Relaxed structures: P63/mmc BN(0001) on I-42d CuInS2(101)

12 cells of BN(0001) on 2 of CuInS2(101), with [5-4-10] along [11-1]; the film is strained by +4.3% and +0.4% in the plane and +0.5% along its normal. The learned potential PET-MAD placed the film on the substrate, for up to three pairs of terminations. DFT then relaxed up to 6 Å on each side of the interface, with the rest of the substrate held and the rest of the film rigid, and the same atoms of each slab alone.

The interface (72 B, 20 Cu, 20 In, 72 N and 40 S atoms), relaxed in r2SCAN+rVV10:
224
Lattice="-2.7485 6.1944 0 -8.2456 -6.1944 0 0 0 57.6" pbc="T T F"
S -6.781 -4.136 6.95
S -4.032 2.058 6.95
Cu -8.252 -5.532 7.587
Cu -5.503 0.663 7.587
Cu -7.936 -2.775 8.238
Cu -5.187 3.42 8.238
S -7.004 -0.626 8.417
S -1.507 -0.626 8.417
In -8.35 1.441 8.998
In -2.853 1.441 8.998
S -9.519 -2.957 9.782
S -4.022 -2.957 9.782
In -5.496 -1.04 10.366
In -2.747 5.154 10.366
S -9.6 0.859 11.105
S -4.103 0.859 11.105
Cu -8.233 -3.565 11.588
Cu -5.484 2.629 11.588
S -7.031 -1.709 12.2
S -4.282 4.486 12.2
Cu -8.246 0.145 12.816
Cu -2.748 0.145 12.816
S -6.871 1.927 13.288
S -1.374 1.927 13.288
In -5.497 -2.343 14.047
In -2.748 3.852 14.047
S -9.46 -0.489 14.663
S -3.963 -0.489 14.663
In -8.246 -4.83 15.279
In -5.497 1.364 15.279
S -6.871 -2.906 16.038
S -4.123 3.289 16.038
Cu -8.246 -1.123 16.51
Cu -2.748 -1.123 16.51
S -7.031 0.73 17.126
S -1.534 0.73 17.126
Cu -5.497 -3.61 17.742
Cu -2.748 2.584 17.742
S -9.62 -1.828 18.215
S -4.123 -1.828 18.215
In -8.246 -6.098 18.974
In -5.497 0.097 18.974
S -6.712 -4.244 19.589
S -3.963 1.95 19.589
In -8.246 -2.391 20.205
In -5.497 3.803 20.205
S -6.871 -0.467 20.964
S -1.374 -0.467 20.964
Cu -8.246 1.316 21.437
Cu -2.748 1.316 21.437
S -4.282 -3.025 22.052
S -1.534 3.17 22.052
Cu -5.497 -1.171 22.668
Cu -2.748 5.023 22.668
S -9.62 0.611 23.141
S -4.123 0.611 23.141
In -8.246 -3.659 23.9
In -5.497 2.536 23.9
S -6.712 -1.805 24.516
S -3.963 4.389 24.516
In -8.246 0.048 25.131
In -2.748 0.048 25.131
S -6.88 1.971 25.891
S -1.382 1.971 25.891
Cu -5.505 -2.424 26.39
Cu -2.754 3.77 26.389
S -9.755 -0.581 26.987
S -4.261 -0.579 26.984
Cu -8.333 -4.999 27.646
Cu -5.584 1.2 27.646
S -6.976 -3.145 28.006
S -4.228 3.055 28.005
In -8.219 -1.128 28.899
In -2.723 -1.122 28.895
In -5.122 -3.544 29.525
In -2.379 2.656 29.533
S -6.622 0.593 29.591
S -1.128 0.6 29.595
S -4.145 -1.764 30.747
S -9.657 -1.748 30.747
N -7.91 -4.696 33.882
B -6.457 -4.519 33.886
B -8.746 -3.486 33.892
N -5.849 -3.148 33.881
B -4.393 -2.969 33.904
N -8.138 -2.117 33.906
B -6.685 -1.936 33.894
N -3.786 -1.599 33.942
B -2.333 -1.422 33.908
N -10.431 -1.082 33.917
B -8.976 -0.908 33.901
N -6.077 -0.566 33.892
B -4.622 -0.391 33.907
N -1.726 -0.051 33.889
B -0.272 0.127 33.892
N -8.37 0.465 33.883
B -6.914 0.642 33.886
N -4.016 0.983 33.882
B -2.561 1.157 33.887
N -6.307 2.014 33.887
B -4.853 2.192 33.885
N -1.956 2.528 33.886
N -4.244 3.563 33.886
B -2.789 3.741 33.899
B -7.918 -4.684 37.186
N -6.463 -4.506 37.185
N -8.752 -3.473 37.186
B -5.857 -3.135 37.19
N -4.403 -2.957 37.188
B -8.147 -2.101 37.188
N -6.692 -1.924 37.187
B -3.794 -1.587 37.186
N -2.339 -1.411 37.188
B -10.437 -1.069 37.188
N -8.982 -0.891 37.187
B -6.084 -0.554 37.187
N -4.63 -0.377 37.188
B -1.734 -0.039 37.189
N -0.28 0.14 37.187
B -8.375 0.479 37.187
N -6.92 0.656 37.186
B -4.024 0.994 37.189
N -2.569 1.172 37.187
B -6.315 2.028 37.188
N -4.86 2.204 37.187
B -1.961 2.542 37.186
B -4.251 3.575 37.187
N -2.796 3.753 37.187
N -7.957 -4.737 40.453
B -6.502 -4.559 40.452
B -8.793 -3.526 40.452
N -5.896 -3.188 40.453
B -4.441 -3.01 40.452
N -8.186 -2.156 40.453
B -6.731 -1.978 40.452
N -3.834 -1.64 40.453
B -2.38 -1.462 40.452
N -10.477 -1.124 40.453
B -9.022 -0.945 40.452
N -6.125 -0.607 40.453
B -4.67 -0.429 40.452
N -1.773 -0.091 40.453
B -0.318 0.087 40.452
N -8.415 0.425 40.453
B -6.96 0.603 40.452
N -4.064 0.941 40.453
B -2.609 1.119 40.452
N -6.354 1.974 40.453
B -4.899 2.152 40.452
N -2.002 2.49 40.453
N -4.293 3.522 40.453
B -2.838 3.7 40.452
B -7.955 -4.732 43.706
N -6.5 -4.554 43.707
N -8.791 -3.521 43.707
B -5.894 -3.183 43.706
N -4.439 -3.005 43.707
B -8.184 -2.151 43.706
N -6.729 -1.973 43.707
B -3.832 -1.634 43.706
N -2.378 -1.456 43.707
B -10.475 -1.118 43.706
N -9.02 -0.94 43.707
B -6.123 -0.602 43.706
N -4.668 -0.424 43.707
B -1.771 -0.086 43.706
N -0.316 0.092 43.707
B -8.413 0.43 43.706
N -6.959 0.608 43.707
B -4.061 0.947 43.706
N -2.607 1.125 43.707
B -6.352 1.979 43.706
N -4.897 2.157 43.707
B -2 2.495 43.706
B -4.29 3.528 43.706
N -2.836 3.706 43.707
N -7.957 -4.756 47.102
B -6.502 -4.578 47.102
B -8.792 -3.545 47.102
N -5.895 -3.207 47.102
B -4.44 -3.029 47.102
N -8.186 -2.175 47.102
B -6.731 -1.997 47.102
N -3.834 -1.659 47.102
B -2.379 -1.48 47.102
N -10.476 -1.142 47.102
B -9.021 -0.964 47.102
N -6.124 -0.626 47.102
B -4.669 -0.448 47.102
N -1.773 -0.11 47.102
B -0.317 0.068 47.102
N -8.415 0.406 47.102
B -6.96 0.584 47.102
N -4.063 0.922 47.102
B -2.608 1.101 47.102
N -6.353 1.955 47.102
B -4.898 2.133 47.102
N -2.002 2.471 47.102
N -4.292 3.503 47.102
B -2.837 3.682 47.102
B -7.935 -4.728 50.48
N -6.481 -4.55 50.482
N -8.771 -3.518 50.482
B -5.873 -3.179 50.48
N -4.419 -3.002 50.482
B -8.164 -2.147 50.48
N -6.71 -1.969 50.482
B -3.812 -1.63 50.48
N -2.358 -1.453 50.482
B -10.454 -1.114 50.48
N -9 -0.937 50.482
B -6.103 -0.598 50.48
N -4.648 -0.421 50.482
B -1.751 -0.082 50.48
N -0.296 0.096 50.482
B -8.393 0.434 50.48
N -6.939 0.612 50.482
B -4.041 0.951 50.48
N -2.587 1.128 50.482
B -6.332 1.983 50.48
N -4.877 2.16 50.482
B -1.98 2.499 50.48
B -4.27 3.532 50.48
N -2.816 3.709 50.482

The strained slab of P63/mmc BN(0001) alone (72 B and 72 N atoms), relaxed in r2SCAN+rVV10:
144
Lattice="-2.7485 6.1944 0 -8.2456 -6.1944 0 0 0 30.24" pbc="T T F"
N -7.953 -4.74 6.717
B -6.498 -4.563 6.718
B -8.788 -3.531 6.718
N -5.891 -3.191 6.717
B -4.436 -3.015 6.718
N -8.182 -2.159 6.717
B -6.727 -1.982 6.718
N -3.83 -1.643 6.717
B -2.375 -1.466 6.718
N -10.472 -1.127 6.717
B -9.017 -0.95 6.718
N -6.12 -0.611 6.717
B -4.665 -0.433 6.718
N -1.769 -0.094 6.717
B -0.314 0.082 6.718
N -8.411 0.422 6.717
B -6.956 0.598 6.718
N -4.059 0.938 6.717
B -2.604 1.115 6.718
N -6.35 1.97 6.717
B -4.895 2.148 6.718
N -1.998 2.486 6.717
N -4.288 3.519 6.717
B -2.833 3.696 6.718
B -7.948 -4.704 10.095
N -6.493 -4.526 10.095
N -8.783 -3.494 10.095
B -5.886 -3.155 10.095
N -4.432 -2.977 10.095
B -8.177 -2.123 10.095
N -6.722 -1.945 10.095
B -3.825 -1.607 10.095
N -2.37 -1.429 10.095
B -10.467 -1.091 10.095
N -9.013 -0.913 10.095
B -6.115 -0.575 10.095
N -4.661 -0.396 10.095
B -1.763 -0.058 10.095
N -0.309 0.119 10.095
B -8.405 0.458 10.095
N -6.951 0.636 10.095
B -4.054 0.974 10.095
N -2.599 1.152 10.095
B -6.344 2.007 10.095
N -4.89 2.184 10.095
B -1.992 2.523 10.095
B -4.283 3.555 10.095
N -2.829 3.733 10.095
N -7.959 -4.719 13.493
B -6.504 -4.541 13.493
B -8.795 -3.508 13.493
N -5.898 -3.17 13.493
B -4.443 -2.992 13.493
N -8.188 -2.138 13.493
B -6.733 -1.96 13.493
N -3.836 -1.622 13.493
B -2.381 -1.444 13.493
N -10.479 -1.105 13.493
B -9.024 -0.927 13.493
N -6.127 -0.589 13.493
B -4.672 -0.411 13.493
N -1.775 -0.073 13.493
B -0.32 0.105 13.493
N -8.417 0.443 13.493
B -6.962 0.621 13.493
N -4.065 0.959 13.493
B -2.61 1.138 13.493
N -6.356 1.992 13.493
B -4.901 2.17 13.493
N -2.004 2.508 13.493
N -4.294 3.54 13.493
B -2.84 3.719 13.493
B -7.957 -4.713 16.747
N -6.502 -4.535 16.748
N -8.793 -3.503 16.748
B -5.895 -3.165 16.747
N -4.441 -2.987 16.748
B -8.186 -2.132 16.747
N -6.731 -1.954 16.748
B -3.834 -1.616 16.747
N -2.379 -1.438 16.748
B -10.476 -1.1 16.747
N -9.022 -0.922 16.748
B -6.125 -0.584 16.747
N -4.67 -0.406 16.748
B -1.773 -0.068 16.747
N -0.318 0.11 16.748
B -8.415 0.449 16.747
N -6.96 0.627 16.748
B -4.063 0.965 16.747
N -2.608 1.143 16.748
B -6.354 1.997 16.747
N -4.899 2.175 16.748
B -2.002 2.513 16.747
B -4.292 3.546 16.747
N -2.838 3.724 16.748
N -7.958 -4.738 20.142
B -6.503 -4.559 20.143
B -8.794 -3.527 20.143
N -5.897 -3.189 20.142
B -4.442 -3.011 20.143
N -8.188 -2.157 20.142
B -6.732 -1.978 20.143
N -3.836 -1.64 20.142
B -2.381 -1.462 20.143
N -10.478 -1.124 20.142
B -9.023 -0.946 20.143
N -6.126 -0.608 20.142
B -4.671 -0.43 20.143
N -1.774 -0.092 20.142
B -0.319 0.086 20.143
N -8.417 0.424 20.142
B -6.962 0.603 20.143
N -4.065 0.941 20.142
B -2.61 1.119 20.143
N -6.355 1.973 20.142
B -4.9 2.151 20.143
N -2.003 2.489 20.142
N -4.294 3.522 20.142
B -2.839 3.7 20.143
B -7.937 -4.709 23.52
N -6.482 -4.532 23.523
N -8.773 -3.5 23.523
B -5.875 -3.161 23.52
N -4.421 -2.983 23.523
B -8.166 -2.128 23.52
N -6.712 -1.951 23.523
B -3.814 -1.612 23.52
N -2.36 -1.435 23.523
B -10.456 -1.096 23.52
N -9.002 -0.919 23.523
B -6.104 -0.58 23.52
N -4.65 -0.402 23.523
B -1.752 -0.064 23.52
N -0.298 0.114 23.523
B -8.395 0.453 23.52
N -6.941 0.63 23.523
B -4.043 0.969 23.52
N -2.589 1.146 23.523
B -6.333 2.001 23.52
N -4.879 2.179 23.523
B -1.982 2.517 23.52
B -4.272 3.55 23.52
N -2.818 3.727 23.523
